Relaxed structures from a DFT study of interstitial O in amorphous Ga-Zn oxide (Ga:Zn = 5:1)

They can include metastable forms and reference structures, such as a clean host or a free molecule. Learned potentials proposed many of the starting structures, and made any amorphous part.

A periodic cell (Ga60O103Zn12), relaxed in r2SCAN:
175
Lattice="12.7669 0 0 0 12.7669 0 0 0 12.7669" pbc="T T T"
O 5.44 11.511 0.048
O 10.943 3.925 0.127
O 12.22 12.123 0.083
O 0.772 5.194 0.175
Ga 3.675 7.007 0.17
O 7.569 0.498 0.326
O 0.548 2.176 0.32
O 11.985 9.175 0.274
Ga 5.87 9.776 0.369
Ga 11.794 1.078 0.536
Ga 7.134 2.276 0.635
Ga 1.199 8.939 0.552
O 2.683 0.22 0.726
Ga 1.253 11.753 0.69
Zn 10.93 10.83 0.803
O 10.558 6.516 0.933
O 5.884 3.949 1.04
O 4.615 8.535 0.976
O 2.822 3.077 1.215
O 7.567 9.748 1.152
Zn 4.434 12.535 1.345
O 8.068 5.99 1.352
Zn 8.276 11.801 1.388
O 2.995 6.063 1.629
Ga 1.754 1.567 1.676
Ga 11.455 7.994 1.729
O 0.548 7.631 1.801
Ga 4.491 3.046 1.919
Ga 11.194 3.622 1.919
O 1.649 10.259 1.872
Ga 1.07 5.86 1.958
O 0.61 0.085 2.18
O 5.192 1.381 2.212
O 11.105 1.794 2.156
O 10.145 9.359 2.216
Ga 6.648 5.247 2.257
O 7.904 2.204 2.387
O 12.747 4.303 2.565
Ga 9.635 6.143 2.626
O 10.077 11.971 2.593
Ga 8.152 8.882 2.703
Ga 4.868 8.177 2.787
O 9.835 4.338 2.933
O 5.312 6.399 2.862
O 4.376 11.309 2.966
O 7.173 12.088 3.027
Ga 6.729 1.071 3.247
Ga 2.768 10.447 3.314
Ga 3.61 5.611 3.411
O 11.238 7.029 3.356
O 6.305 9.114 3.389
Ga 10.451 0.749 3.573
O 1.581 2.04 3.573
O 4.278 3.867 3.58
O 8.488 7.253 3.588
O 6.99 4.279 3.791
O 1.696 5.529 3.768
O 3.408 8.752 3.769
Ga 10.236 10.546 3.807
Ga 5.995 10.895 3.751
Ga 0.912 0.314 3.945
Ga 8.605 3.293 3.911
Ga 0.778 3.684 4.15
O 8.664 9.66 4.424
O 11.986 0.401 4.645
O 1.913 11.65 4.564
O 9.238 1.623 4.652
O 11.736 9.874 4.68
Ga 11.833 8.002 4.774
O 6.346 1.733 4.927
Ga 5.553 3.495 4.913
O 12.036 3.133 5.239
O 3.693 6.346 5.164
Ga 8.742 7.97 5.39
O 6.542 11.087 5.51
O 9.992 11.609 5.454
O 9.088 4.118 5.581
Ga 1.851 6.403 5.594
O 0.649 7.758 5.552
O 1.925 3.942 5.676
Zn 3.79 8.425 5.698
O 10.467 7.535 5.973
O 3.784 10.357 6.091
Ga 8.375 10.974 6.125
Ga 12.144 1.425 6.212
O 4.242 2.411 6.224
Ga 10.694 3.794 6.318
O 7.525 7.02 6.345
Ga 11.659 10.967 6.31
O 6.078 4.403 6.411
Ga 2.193 11.201 6.375
O 1.151 4.939 6.461
Zn 5.11 6.004 6.555
Ga 5.7 1.412 6.713
Zn 8.69 1.365 6.669
O 1.19 1.49 6.702
Zn 7.901 5.148 6.656
Ga 2.581 2.69 6.899
O 0.715 10.222 6.852
Ga 5.317 10.942 6.851
O 5.104 7.915 7.033
O 8.416 9.324 7.057
O 2.536 7.722 7.187
O 10.604 2.046 7.254
O 12.139 12.55 7.254
O 8.153 12.318 7.422
O 5.126 12.641 7.524
O 10.925 5.023 7.628
Ga 10.99 6.861 7.623
Ga 6.814 8.312 7.614
Ga 0.904 8.526 7.595
O 7.098 2.078 7.658
O 2.518 12.326 7.779
O 10.929 10.238 7.853
Ga 0.903 0.276 8.312
O 12.561 7.308 8.279
O 6.077 10.065 8.259
O 2.553 3.515 8.515
O 4.62 5.719 8.456
Zn 6.554 3.676 8.623
O 8.069 4.854 8.598
Ga 3.692 7.326 8.595
Ga 9.548 9.326 8.728
O 9.717 7.454 8.853
Ga 10.995 1.529 9.111
Ga 7.526 11.896 9.107
Ga 4.002 12.485 9.05
O 0.061 1.663 9.229
O 7.073 7.549 9.26
Zn 10.879 4.497 9.446
Ga 11.601 11.148 9.369
O 1.417 8.854 9.536
Zn 1.048 3.272 9.649
Ga 3.563 4.683 9.564
O 0.573 11.648 9.617
Ga 8.436 6.282 9.657
O 8.4 10.373 9.721
O 2.486 6.228 9.763
O 3.524 10.857 9.824
O 10.553 12.63 9.791
O 3.416 1.162 9.875
O 10.025 2.826 9.928
O 4.484 8.29 9.947
Ga 5.207 10.023 9.968
O 5.8 11.904 10.048
O 5.239 3.738 10.168
O 10.93 9.712 10.275
Ga 1.805 10.456 10.331
O 7.909 0.323 10.503
O 12.528 4.367 10.466
Ga 1.262 7.294 10.553
Ga 5.962 7.395 10.781
Ga 4.229 2.313 10.958
O 9.927 5.422 11.058
O 2.77 3.557 11.163
O 7.442 6.186 11.324
O 12.324 7.039 11.266
O 6.34 9.228 11.412
Ga 9.483 12.746 11.373
Ga 11.161 8.433 11.494
Zn 8.402 9.738 11.591
Ga 6.364 0.04 11.698
Ga 9.688 3.138 11.723
Zn 6.27 4.601 11.78
Ga 11.889 5.3 11.945
O 4.924 6.236 11.867
O 9.386 8.107 11.876
O 5.455 1.643 12.131
O 1.578 10.432 12.135
O 10.285 1.386 12.247
O 7.93 3.391 12.174
O 2.17 7.779 12.199
Ga 8.984 6.378 12.489
O 9.36 11.26 12.466
Ga 1.644 3.636 12.608

A periodic cell (Ga60O103Zn12), relaxed in HSE06:
175
Lattice="12.7669 0 0 0 12.7669 0 0 0 12.7669" pbc="T T T"
O 10.97 3.917 0.144
O 5.458 11.515 0.052
O 12.225 12.139 0.107
O 0.785 5.183 0.19
Ga 3.693 7.023 0.186
O 7.58 0.507 0.31
O 0.559 2.171 0.326
O 11.983 9.17 0.279
Ga 5.883 9.78 0.364
Ga 11.791 1.099 0.52
Ga 7.153 2.281 0.625
Ga 1.196 8.942 0.563
O 2.683 0.215 0.726
Ga 1.255 11.754 0.695
Zn 10.934 10.836 0.803
O 10.551 6.527 0.944
O 5.889 3.949 1.036
O 4.633 8.545 0.984
O 7.578 9.75 1.142
O 2.83 3.064 1.219
O 8.07 5.977 1.339
Zn 4.434 12.53 1.347
Zn 8.276 11.812 1.388
O 3.003 6.077 1.633
Ga 1.757 1.557 1.681
Ga 11.452 7.996 1.734
O 0.542 7.627 1.8
Ga 4.5 3.045 1.911
Ga 11.2 3.622 1.933
O 1.664 10.258 1.872
Ga 1.076 5.862 1.962
O 0.635 0.075 2.194
O 5.195 1.384 2.203
O 11.111 1.794 2.153
O 10.152 9.368 2.224
Ga 6.652 5.246 2.251
O 7.898 2.208 2.38
O 12.744 4.308 2.582
Ga 9.634 6.145 2.617
O 10.073 11.973 2.61
Ga 8.166 8.896 2.696
Ga 4.883 8.183 2.791
O 9.837 4.343 2.933
O 5.319 6.403 2.854
O 4.377 11.319 2.979
O 7.164 12.099 3.022
Ga 6.726 1.079 3.238
Ga 2.775 10.452 3.318
Ga 3.617 5.613 3.404
O 11.231 7.043 3.361
O 6.317 9.131 3.369
Ga 10.456 0.754 3.569
O 1.576 2.034 3.575
O 4.294 3.876 3.565
O 8.489 7.262 3.567
Ga 5.998 10.902 3.748
O 6.999 4.274 3.779
O 1.706 5.517 3.76
O 3.43 8.766 3.77
Ga 10.233 10.551 3.82
Ga 8.611 3.295 3.907
Ga 0.914 0.31 3.954
Ga 0.774 3.671 4.152
O 8.666 9.654 4.424
O 11.986 0.413 4.64
O 9.236 1.623 4.639
O 1.911 11.644 4.572
O 11.725 9.873 4.697
Ga 11.83 8.005 4.78
O 6.324 1.729 4.915
Ga 5.557 3.492 4.897
O 3.68 6.355 5.151
O 12.035 3.132 5.254
Ga 8.739 7.965 5.372
O 0.649 7.752 5.543
O 6.54 11.08 5.508
O 9.985 11.596 5.468
O 9.091 4.107 5.583
Ga 1.842 6.401 5.566
O 1.896 3.942 5.687
Zn 3.778 8.43 5.708
O 10.457 7.535 5.967
O 3.778 10.36 6.102
Ga 8.369 10.969 6.136
Ga 12.146 1.422 6.213
O 4.228 2.415 6.22
Ga 10.691 3.787 6.326
O 7.533 7.027 6.337
Ga 11.648 10.955 6.327
O 6.063 4.411 6.384
O 1.165 4.942 6.446
Ga 2.184 11.191 6.38
Zn 5.08 6 6.548
Zn 7.882 5.145 6.632
Ga 5.677 1.414 6.702
Zn 8.683 1.361 6.671
O 1.189 1.481 6.704
Ga 5.314 10.951 6.845
Ga 2.57 2.688 6.895
O 0.71 10.21 6.857
O 5.103 7.91 7.023
O 8.408 9.325 7.062
O 2.531 7.723 7.196
O 12.139 12.544 7.241
O 10.605 2.038 7.257
O 8.134 12.312 7.427
O 5.103 12.644 7.511
O 7.078 2.077 7.638
O 10.923 5.024 7.626
Ga 10.972 6.858 7.613
Ga 6.805 8.315 7.598
Ga 0.906 8.521 7.608
O 2.501 12.308 7.789
O 10.911 10.252 7.873
O 6.062 10.066 8.249
Ga 0.887 0.255 8.309
O 12.524 7.342 8.272
O 4.595 5.715 8.44
O 2.545 3.508 8.512
Zn 6.556 3.663 8.627
O 8.052 4.857 8.582
Ga 3.689 7.324 8.597
Ga 9.541 9.318 8.729
O 9.7 7.443 8.85
Ga 3.994 12.48 9.047
Ga 10.994 1.526 9.116
Ga 7.524 11.882 9.113
O 0.058 1.641 9.226
O 7.048 7.552 9.246
Zn 10.915 4.504 9.449
Ga 11.581 11.143 9.395
Ga 3.551 4.678 9.546
Ga 8.398 6.292 9.62
O 1.42 8.845 9.552
O 0.556 11.629 9.617
Zn 1.064 3.225 9.68
O 8.396 10.361 9.722
O 2.498 6.229 9.784
O 3.52 10.863 9.843
O 10.549 12.635 9.806
O 3.435 1.164 9.867
O 10.046 2.836 9.925
O 4.486 8.292 9.939
Ga 5.202 10.024 9.959
O 5.798 11.9 10.041
O 5.227 3.75 10.166
O 10.924 9.694 10.281
Ga 1.799 10.453 10.337
O 7.902 0.311 10.501
O 12.552 4.357 10.476
Ga 1.286 7.297 10.584
Ga 5.963 7.411 10.783
Ga 4.234 2.317 10.95
O 9.956 5.382 11.097
O 2.76 3.537 11.164
O 7.459 6.19 11.299
O 12.343 7.03 11.278
Ga 9.47 0.003 11.386
O 6.334 9.233 11.407
Ga 11.172 8.418 11.498
Zn 8.427 9.737 11.596
Ga 6.361 0.043 11.693
Ga 9.704 3.182 11.715
Zn 6.278 4.612 11.78
Ga 11.909 5.284 11.949
O 4.95 6.264 11.888
O 9.398 8.095 11.872
O 5.465 1.649 12.114
O 1.56 10.431 12.139
O 10.288 1.409 12.236
O 7.941 3.397 12.17
O 2.184 7.788 12.221
Ga 8.994 6.37 12.48
O 9.369 11.275 12.466
Ga 1.656 3.629 12.622

A periodic cell (Ga60O103Zn12, charge -1, net moment 1 μB), relaxed in r2SCAN:
175
Lattice="12.7669 0 0 0 12.7669 0 0 0 12.7669" pbc="T T T"
O 5.439 11.489 0.039
O 10.914 3.897 0.071
Ga 3.71 7.013 0.138
O 12.231 12.061 0.125
O 0.567 2.116 0.302
O 12.018 9.14 0.313
O 7.556 0.473 0.373
Ga 5.92 9.77 0.39
Ga 11.823 1.013 0.615
Ga 1.214 8.937 0.608
Ga 7.071 2.244 0.662
O 2.69 0.204 0.833
Ga 1.259 11.744 0.757
Zn 10.939 10.783 0.869
O 5.857 3.963 1.046
O 10.52 6.513 1.022
O 4.665 8.518 0.975
O 2.814 3.066 1.217
O 7.6 9.753 1.207
O 8.037 5.987 1.388
Zn 8.306 11.801 1.442
Zn 4.468 12.521 1.367
O 3.043 5.992 1.523
Ga 1.744 1.583 1.726
Ga 1.106 5.759 1.778
O 0.566 7.539 1.789
Ga 11.49 7.951 1.771
Ga 4.477 3.048 1.935
Ga 11.178 3.612 1.864
O 1.614 10.248 1.943
O 0.562 0.121 2.207
O 5.244 1.399 2.166
O 11.076 1.789 2.178
Ga 6.627 5.228 2.283
O 10.201 9.327 2.255
O 7.884 2.231 2.394
O 0.003 4.242 2.441
O 10.094 11.93 2.647
Ga 9.603 6.134 2.661
Ga 4.885 8.203 2.807
Ga 8.167 8.879 2.767
O 9.855 4.328 2.933
O 5.313 6.416 2.89
O 4.388 11.299 2.983
O 7.163 12.113 3.052
Ga 6.743 1.096 3.297
Ga 3.635 5.622 3.367
O 11.219 7.066 3.448
O 6.322 9.131 3.402
Ga 2.778 10.448 3.364
Ga 10.436 0.738 3.613
O 1.564 2.064 3.615
O 4.303 3.881 3.586
O 1.758 5.441 3.571
O 8.508 7.246 3.657
O 3.389 8.723 3.741
O 6.995 4.289 3.828
Ga 6.007 10.904 3.785
Ga 8.612 3.278 3.913
Ga 10.329 10.487 3.861
Ga 0.871 0.345 3.988
Ga 0.666 3.708 4.147
O 8.719 9.642 4.456
O 9.134 1.561 4.636
O 1.892 11.673 4.569
O 11.953 0.366 4.679
O 11.838 9.792 4.716
O 6.227 1.759 4.938
Ga 12.009 7.876 4.908
Ga 5.548 3.562 4.968
O 12.138 5.58 4.998
O 11.921 2.978 5.118
O 3.586 6.267 5.201
Ga 1.707 6.058 5.37
O 9.162 4.129 5.528
Ga 8.885 7.981 5.453
O 6.592 11.1 5.526
O 10.063 11.542 5.498
O 0.921 7.682 5.613
Zn 3.717 8.361 5.7
O 1.542 4.253 5.793
Ga 10.936 4.368 5.815
O 3.804 10.379 5.974
O 10.61 7.695 6.122
Ga 8.413 10.998 6.151
Ga 12.031 1.44 6.262
O 4.169 2.573 6.268
Ga 11.734 10.91 6.338
Ga 2.214 11.182 6.367
O 6.109 4.477 6.473
O 7.88 6.959 6.541
O 5.426 7.95 6.502
Zn 5.06 6.063 6.596
Zn 8.724 1.426 6.742
Ga 5.59 1.452 6.719
O 1.12 1.642 6.729
Zn 7.992 5.08 6.684
Ga 2.437 2.949 6.778
Ga 5.327 10.872 6.821
O 0.769 10.166 6.864
O 8.451 9.366 7.096
O 12.244 12.505 7.23
O 10.554 1.882 7.362
O 2.779 8.046 7.418
O 10.917 5.049 7.527
O 8.189 12.332 7.453
O 5.128 12.609 7.464
O 7.04 2.082 7.637
Ga 6.871 8.277 7.555
Ga 1.021 8.498 7.631
Ga 11.073 6.867 7.735
O 2.522 12.36 7.726
O 11.017 10.209 7.908
O 6.009 9.972 8.248
Ga 0.934 0.334 8.29
O 12.719 7.221 8.282
O 2.441 3.694 8.464
O 4.55 5.843 8.495
Zn 6.623 3.681 8.623
O 8.239 4.799 8.69
Ga 9.584 9.352 8.731
Ga 3.555 7.353 8.877
O 9.796 7.49 8.95
Ga 4.004 12.491 8.979
Ga 10.989 1.449 9.132
Ga 7.588 11.919 9.129
Zn 10.393 4.306 9.203
O 7.053 7.499 9.229
O 0.059 1.64 9.282
Zn 0.842 3.409 9.411
Ga 11.7 11.108 9.416
Ga 3.557 4.679 9.59
O 0.651 11.666 9.635
O 3.525 1.244 9.73
Ga 8.475 6.329 9.702
O 1.393 8.862 9.653
O 8.412 10.364 9.729
O 3.55 10.896 9.83
O 10.612 12.551 9.85
O 2.435 6.206 9.912
O 9.894 2.645 9.99
Ga 5.24 10.055 9.98
O 5.853 11.906 10.028
O 5.29 3.776 10.121
O 4.495 8.336 10.085
O 12.219 4.347 10.175
O 10.956 9.725 10.345
Ga 1.849 10.475 10.393
O 7.968 0.293 10.559
Ga 1.199 7.306 10.648
Ga 6.006 7.414 10.801
Ga 4.309 2.32 10.902
O 9.878 5.456 11.073
O 2.882 3.558 11.163
O 12.271 7.005 11.29
O 7.447 6.215 11.353
O 6.409 9.242 11.428
Ga 9.551 12.675 11.403
Ga 11.15 8.425 11.541
Zn 8.431 9.74 11.601
Ga 6.402 0.01 11.71
Ga 11.803 5.203 11.729
Ga 9.649 3.007 11.776
Zn 6.287 4.617 11.797
O 4.937 6.226 11.827
O 9.386 8.109 11.943
O 5.484 1.623 12.1
O 7.905 3.362 12.215
O 2.169 7.787 12.246
O 1.645 10.443 12.202
O 10.301 1.306 12.327
Ga 1.679 3.548 12.54
Ga 8.988 6.369 12.534
O 9.379 11.224 12.521
O 0.751 5.104 12.748

A periodic cell (Ga60O103Zn12, charge -1, net moment 1 μB), relaxed in HSE06:
175
Lattice="12.7669 0 0 0 12.7669 0 0 0 12.7669" pbc="T T T"
O 5.451 11.506 0.031
O 0.79 5.132 0.096
O 12.228 12.114 0.145
O 10.984 3.866 0.155
Ga 3.737 7.04 0.161
O 7.549 0.5 0.341
O 0.565 2.13 0.342
O 12.01 9.16 0.324
Ga 5.928 9.787 0.375
Ga 11.791 1.072 0.568
Ga 7.119 2.274 0.638
Ga 1.212 8.948 0.616
Ga 1.258 11.757 0.741
O 2.688 0.214 0.785
Zn 10.938 10.82 0.866
O 5.878 3.96 1.039
O 10.544 6.519 0.991
O 4.681 8.544 0.978
O 2.826 3.053 1.228
O 7.611 9.764 1.17
O 8.064 5.959 1.34
Zn 8.294 11.82 1.423
Zn 4.452 12.52 1.355
O 3.063 6.033 1.548
Ga 1.752 1.562 1.735
O 0.561 7.573 1.805
Ga 11.477 7.969 1.774
Ga 4.497 3.048 1.919
Ga 11.199 3.591 1.942
Ga 1.119 5.804 1.85
O 1.652 10.26 1.92
O 0.622 0.09 2.228
O 5.227 1.395 2.162
O 11.089 1.766 2.188
O 10.177 9.34 2.244
Ga 6.656 5.234 2.269
O 7.879 2.237 2.381
O 0.002 4.255 2.532
Ga 9.624 6.134 2.626
Ga 8.19 8.895 2.73
O 10.089 11.918 2.657
Ga 4.909 8.21 2.803
O 5.344 6.426 2.872
O 9.853 4.334 2.954
O 4.391 11.315 2.99
O 7.159 12.128 3.033
Ga 6.729 1.105 3.268
Ga 3.662 5.636 3.359
O 11.209 7.069 3.417
O 6.343 9.158 3.356
Ga 2.789 10.453 3.357
Ga 10.44 0.719 3.614
O 1.568 2.042 3.631
O 4.318 3.896 3.558
O 1.782 5.459 3.591
O 8.498 7.242 3.598
O 3.414 8.736 3.731
O 7.006 4.286 3.811
Ga 6.017 10.916 3.769
Ga 8.613 3.272 3.914
Ga 10.319 10.473 3.864
Ga 0.881 0.321 4
Ga 0.678 3.662 4.186
O 8.711 9.622 4.449
O 9.139 1.557 4.619
O 1.892 11.646 4.579
O 11.957 0.353 4.673
O 11.821 9.767 4.718
O 6.214 1.759 4.912
Ga 5.539 3.554 4.939
Ga 11.981 7.846 4.89
O 12.059 5.567 5.086
O 11.931 2.959 5.162
O 3.606 6.274 5.184
Ga 1.752 6.049 5.381
Ga 8.857 7.951 5.395
O 6.587 11.101 5.514
O 10.054 11.516 5.499
O 9.143 4.082 5.559
O 0.876 7.62 5.628
Zn 3.717 8.372 5.695
O 1.55 4.248 5.792
Ga 10.903 4.284 5.902
O 3.787 10.369 5.99
O 10.57 7.698 6.097
O 4.142 2.551 6.237
Ga 8.405 10.993 6.159
Ga 12.037 1.398 6.265
Ga 11.715 10.871 6.346
O 6.061 4.478 6.432
O 5.446 7.975 6.431
Ga 2.19 11.151 6.37
O 7.872 6.962 6.521
Zn 5.064 6.091 6.583
Ga 5.56 1.444 6.684
O 1.121 1.61 6.733
Zn 7.941 5.068 6.654
Zn 8.71 1.433 6.75
Ga 2.423 2.927 6.782
Ga 5.315 10.888 6.802
O 0.752 10.124 6.858
O 8.428 9.375 7.107
O 12.246 12.469 7.215
O 10.562 1.852 7.355
O 2.756 7.985 7.396
O 5.09 12.612 7.443
Ga 6.853 8.31 7.515
O 8.168 12.33 7.45
O 6.996 2.073 7.612
O 10.899 5.053 7.579
Ga 1.004 8.456 7.613
Ga 11.018 6.883 7.702
O 2.497 12.312 7.737
O 10.974 10.219 7.92
O 5.972 9.981 8.23
Ga 0.916 0.289 8.29
O 12.636 7.268 8.297
O 2.457 3.685 8.451
O 4.542 5.887 8.47
Zn 6.553 3.654 8.607
O 8.095 4.799 8.636
Ga 9.553 9.341 8.737
Ga 3.533 7.38 8.895
O 9.741 7.465 8.944
Ga 3.986 12.48 8.97
Ga 10.992 1.464 9.133
Ga 7.584 11.92 9.13
O 6.99 7.538 9.188
O 0.069 1.598 9.291
Zn 10.76 4.389 9.343
Ga 11.651 11.112 9.431
Ga 3.564 4.697 9.519
Zn 1.029 3.235 9.643
Ga 8.363 6.323 9.559
O 0.619 11.617 9.622
O 3.496 1.23 9.713
O 1.456 8.81 9.65
O 8.402 10.368 9.736
O 2.469 6.198 9.947
O 3.541 10.903 9.853
O 10.595 12.577 9.864
O 10.005 2.746 9.971
Ga 5.234 10.064 9.97
O 5.845 11.911 10.013
O 5.207 3.788 10.125
O 4.489 8.349 10.092
O 10.944 9.701 10.339
O 12.452 4.345 10.357
Ga 1.837 10.45 10.381
O 7.945 0.317 10.537
Ga 1.226 7.288 10.688
Ga 6.013 7.444 10.799
Ga 4.244 2.314 10.895
O 2.74 3.476 11.127
O 9.965 5.322 11.151
O 7.495 6.217 11.271
O 12.296 7.005 11.325
O 6.409 9.254 11.418
Ga 9.516 12.743 11.412
Ga 11.168 8.423 11.553
Zn 8.459 9.748 11.615
Ga 6.378 0.04 11.69
Ga 9.691 3.156 11.744
Zn 6.304 4.634 11.783
Ga 11.87 5.21 11.871
O 4.997 6.269 11.872
O 9.404 8.097 11.93
O 5.461 1.647 12.063
O 7.918 3.389 12.181
O 1.596 10.441 12.185
O 10.28 1.384 12.294
O 2.187 7.795 12.271
Ga 9.015 6.354 12.485
O 9.383 11.27 12.508
Ga 1.667 3.563 12.603

A periodic cell (Ga60O103Zn12, charge -1, net moment 1 μB), relaxed in HSE06:
175
Lattice="12.7669 0 0 0 12.7669 0 0 0 12.7669" pbc="T T T"
O 5.444 11.522 0.046
O 0.778 5.146 0.104
O 10.965 3.892 0.159
Ga 3.73 7.056 0.174
O 12.223 12.122 0.159
O 12.006 9.173 0.335
O 7.543 0.514 0.358
O 0.557 2.147 0.355
Ga 5.921 9.803 0.391
Ga 11.79 1.078 0.591
Ga 1.206 8.964 0.629
Ga 7.109 2.287 0.655
O 2.681 0.229 0.807
Ga 1.252 11.771 0.758
Zn 10.931 10.83 0.879
O 10.538 6.536 1.007
O 4.674 8.559 0.993
O 5.871 3.977 1.052
O 2.82 3.07 1.239
O 7.603 9.78 1.19
O 8.059 5.977 1.359
Zn 8.29 11.836 1.44
Zn 4.448 12.537 1.372
O 3.055 6.047 1.56
Ga 1.745 1.582 1.749
O 0.556 7.588 1.818
Ga 11.473 7.985 1.788
Ga 4.49 3.064 1.933
Ga 11.191 3.611 1.946
Ga 1.11 5.818 1.86
O 1.644 10.276 1.937
O 0.607 0.112 2.239
O 5.223 1.412 2.176
O 11.081 1.786 2.201
Ga 6.649 5.25 2.284
O 10.175 9.359 2.258
O 7.874 2.253 2.396
O 12.761 4.272 2.54
Ga 9.619 6.151 2.644
Ga 8.183 8.911 2.748
O 10.083 11.938 2.671
Ga 4.902 8.227 2.818
O 5.335 6.442 2.885
O 9.848 4.35 2.966
O 4.386 11.33 3.005
O 7.153 12.144 3.05
Ga 6.724 1.122 3.285
Ga 3.654 5.651 3.372
O 11.206 7.087 3.431
O 6.336 9.172 3.377
Ga 2.783 10.469 3.372
Ga 10.434 0.739 3.628
O 1.56 2.061 3.642
O 4.312 3.911 3.573
O 1.775 5.473 3.604
O 8.495 7.261 3.616
O 3.409 8.753 3.748
O 6.999 4.302 3.824
Ga 6.011 10.931 3.786
Ga 8.607 3.291 3.928
Ga 10.314 10.493 3.878
Ga 0.874 0.34 4.011
Ga 0.67 3.683 4.198
O 8.707 9.641 4.463
O 9.133 1.576 4.635
O 1.887 11.666 4.592
O 11.951 0.372 4.688
O 11.817 9.787 4.732
O 6.208 1.776 4.928
Ga 11.977 7.867 4.904
Ga 5.535 3.571 4.954
O 12.053 5.583 5.097
O 11.926 2.977 5.176
O 3.602 6.291 5.197
Ga 1.748 6.068 5.394
Ga 8.854 7.972 5.414
O 6.582 11.116 5.53
O 10.05 11.534 5.514
O 9.136 4.102 5.572
O 0.872 7.639 5.638
Zn 3.714 8.389 5.712
O 1.544 4.267 5.806
Ga 10.896 4.301 5.915
O 3.784 10.387 6.007
O 10.568 7.715 6.112
Ga 8.401 11.01 6.174
Ga 12.032 1.418 6.28
O 4.138 2.569 6.253
O 6.061 4.494 6.446
Ga 11.711 10.89 6.359
Ga 2.187 11.171 6.384
O 7.863 6.98 6.532
O 5.435 7.991 6.467
Zn 5.061 6.104 6.598
Ga 5.555 1.462 6.702
O 1.115 1.631 6.749
Zn 7.939 5.087 6.676
Zn 8.704 1.449 6.765
Ga 2.418 2.947 6.795
Ga 5.313 10.903 6.82
O 0.75 10.143 6.871
O 8.426 9.389 7.12
O 12.242 12.488 7.229
O 10.556 1.869 7.37
O 2.75 7.999 7.41
Ga 6.854 8.321 7.539
O 8.163 12.347 7.466
O 5.088 12.629 7.46
O 6.992 2.091 7.629
O 10.893 5.068 7.591
Ga 1.001 8.477 7.632
Ga 11.019 6.898 7.716
O 2.494 12.333 7.75
O 10.973 10.234 7.934
O 5.978 10.001 8.248
Ga 0.912 0.309 8.304
O 12.639 7.28 8.308
O 2.453 3.7 8.467
O 4.54 5.894 8.486
Zn 6.556 3.672 8.629
O 8.099 4.817 8.658
Ga 9.552 9.357 8.75
Ga 3.536 7.39 8.903
O 9.744 7.483 8.957
Ga 3.982 12.497 8.985
Ga 10.987 1.477 9.147
Ga 7.578 11.933 9.145
O 7.001 7.549 9.212
O 0.063 1.616 9.305
Zn 10.732 4.401 9.353
Ga 11.651 11.127 9.444
Ga 3.557 4.71 9.541
Zn 1.013 3.261 9.644
Ga 8.379 6.333 9.599
O 0.617 11.637 9.637
O 3.491 1.244 9.734
O 1.445 8.833 9.664
O 8.401 10.384 9.75
O 3.538 10.918 9.864
O 10.593 12.59 9.877
O 9.993 2.755 9.989
O 2.464 6.217 9.957
Ga 5.231 10.079 9.985
O 5.841 11.927 10.03
O 5.206 3.802 10.144
O 4.489 8.363 10.1
O 12.433 4.36 10.36
O 10.941 9.718 10.354
Ga 1.834 10.469 10.397
O 7.943 0.33 10.553
Ga 1.223 7.308 10.698
Ga 6.01 7.457 10.813
Ga 4.241 2.33 10.913
O 2.739 3.497 11.141
O 9.952 5.364 11.147
O 7.485 6.231 11.299
O 12.293 7.023 11.335
O 6.402 9.269 11.434
Ga 9.514 12.75 11.424
Ga 11.162 8.438 11.565
Zn 8.45 9.762 11.627
Ga 6.374 0.054 11.706
Ga 9.681 3.147 11.764
Zn 6.295 4.649 11.8
Ga 11.858 5.23 11.872
O 4.986 6.284 11.883
O 9.398 8.115 11.946
O 5.457 1.661 12.082
O 7.913 3.401 12.198
O 1.596 10.458 12.201
O 10.279 1.389 12.313
O 2.182 7.813 12.283
Ga 9.008 6.372 12.505
O 9.376 11.281 12.524
Ga 1.659 3.58 12.613
